Relaxed structures from a DFT study of the stacking fault on (1 1 0) with displacement vector 1/4[1 -1 1] in C11b WSi2

They can include metastable forms and reference structures, such as a clean host or a free molecule. Learned potentials proposed many of the starting structures, and made any amorphous part.

The faulted cell (WSi2), relaxed in r2SCAN:
{"group": "P-1", "cell": {"a": 4.515, "b": 4.515, "c": 40.759, "alpha": 90.0, "beta": 90.0, "gamma": 119.6}, "sites": [["Si", "2i", 0.1639, 0.834, 0.8329], ["Si", "2i", 0.1641, 0.3349, 0.6114], ["Si", "2i", 0.1646, 0.8348, 0.9443], ["Si", "2i", 0.1651, 0.335, 0.5], ["Si", "2i", 0.1653, 0.3358, 0.3886], ["Si", "2i", 0.1653, 0.8352, 0.0557], ["Si", "2i", 0.1654, 0.8348, 0.1671], ["Si", "2i", 0.1707, 0.335, 0.7227], ["Si", "2i", 0.1722, 0.3359, 0.2773], ["Si", "2i", 0.3277, 0.664, 0.7773], ["Si", "2i", 0.3293, 0.6651, 0.2227], ["Si", "2i", 0.3346, 0.6644, 0.8886], ["Si", "2i", 0.3347, 0.1651, 0.6671], ["Si", "2i", 0.3347, 0.1647, 0.5557], ["Si", "2i", 0.3349, 0.6651, 0], ["Si", "2i", 0.3354, 0.1652, 0.4443], ["Si", "2i", 0.336, 0.665, 0.1114], ["Si", "2i", 0.336, 0.1661, 0.3329], ["W", "1a", 0, 0, 0], ["W", "1f", 0.5, 0, 0.5], ["W", "2i", 0.0003, 0.5002, 0.4443], ["W", "2i", 0.0007, 0.0003, 0.1116], ["W", "2i", 0.0007, 0.5005, 0.3327], ["W", "2i", 0.0008, 0.0005, 0.2226], ["W", "2i", 0.4992, 0.4996, 0.8327], ["W", "2i", 0.4993, 0.9995, 0.7226], ["W", "2i", 0.4994, 0.9996, 0.6116], ["W", "2i", 0.4996, 0.4998, 0.9443]]}
